Relaxed structures from a DFT study of a free-standing (-101) film of 8 cation layers cut from monoclinic (P21/c) HfO2; 1×2 cell, bare

They can include metastable forms, forms that only their symmetry keeps from distorting, and reference structures, such as a clean host or a free molecule. Many lattices were held, and may come from another functional. Learned potentials proposed many of the starting structures, and made any amorphous part.

A film (32 Hf and 64 O atoms), relaxed in r2SCAN+rVV10:
96
Lattice="5.1829 0 0 0 13.3856 0 0 0 29.7" pbc="T T F"
O 2.5 4.588 7.022
O 2.5 11.281 7.022
O 1.395 0.879 7.887
O 1.394 7.572 7.887
Hf 2.442 2.826 7.999
Hf 2.442 9.519 7.999
O 3.826 1.238 8.134
O 3.827 7.931 8.134
Hf 2.691 6.092 8.333
Hf 2.691 12.785 8.333
O 0.684 3.091 8.926
O 0.684 9.784 8.926
O 3.228 3.969 9.375
O 3.228 10.662 9.375
Hf 0.168 1.092 9.578
Hf 0.168 7.785 9.578
O 1.233 5.821 9.779
O 1.233 12.514 9.779
O 3.959 6.237 10.063
O 3.959 12.93 10.063
Hf 4.998 4.302 10.32
Hf 4.998 10.995 10.32
O 1.883 1.316 10.861
O 1.883 8.008 10.861
O 4.522 2.33 11.012
O 4.522 9.023 11.012
Hf 2.406 6.077 11.646
Hf 2.406 12.77 11.646
O 1.372 4.108 11.783
O 1.372 10.801 11.783
Hf 2.834 2.581 12.149
O 3.858 4.57 12.109
Hf 2.834 9.274 12.149
O 3.858 11.263 12.109
O 3.38 0.642 12.889
O 0.801 6.285 12.888
O 3.38 7.335 12.89
O 0.801 12.977 12.888
Hf 0.24 4.324 13.62
Hf 0.24 11.016 13.62
O 1.286 2.366 13.72
O 1.286 9.059 13.72
O 3.968 2.821 14.02
O 3.968 9.513 14.02
Hf 5.007 0.877 14.141
Hf 5.007 7.569 14.141
O 4.442 5.619 14.843
O 4.442 12.312 14.843
O 1.85 4.548 14.858
O 1.85 11.241 14.858
Hf 2.416 2.598 15.561
Hf 2.416 9.291 15.561
O 1.377 0.654 15.681
O 1.377 7.347 15.681
O 3.878 1.109 15.982
O 3.878 7.801 15.982
Hf 2.832 5.844 16.082
Hf 2.832 12.537 16.082
O 0.789 2.832 16.812
O 3.394 3.883 16.814
O 0.789 9.525 16.812
O 3.394 10.576 16.814
Hf 0.244 0.894 17.552
O 1.267 5.598 17.592
Hf 0.244 7.586 17.552
O 1.267 12.29 17.593
O 3.964 6.059 17.918
O 3.964 12.752 17.918
Hf 4.998 4.091 18.055
Hf 4.998 10.784 18.055
O 1.933 1.145 18.689
O 1.933 7.838 18.688
O 4.476 2.159 18.841
O 4.476 8.852 18.841
Hf 2.408 5.866 19.381
Hf 2.408 12.559 19.381
O 1.368 3.931 19.639
O 1.368 10.623 19.639
O 3.826 4.347 19.923
O 3.826 11.04 19.923
Hf 2.761 2.383 20.123
Hf 2.761 9.076 20.123
O 0.637 6.2 20.323
O 0.637 12.893 20.324
O 3.276 0.384 20.776
O 3.276 7.077 20.776
Hf 0.101 4.076 21.368
Hf 0.101 10.769 21.368
O 1.237 2.237 21.569
O 1.237 8.93 21.569
Hf 5.035 0.649 21.701
Hf 5.035 7.342 21.701
O 3.988 2.596 21.814
O 3.988 9.289 21.814
O 5.095 5.581 22.678
O 5.094 12.273 22.678
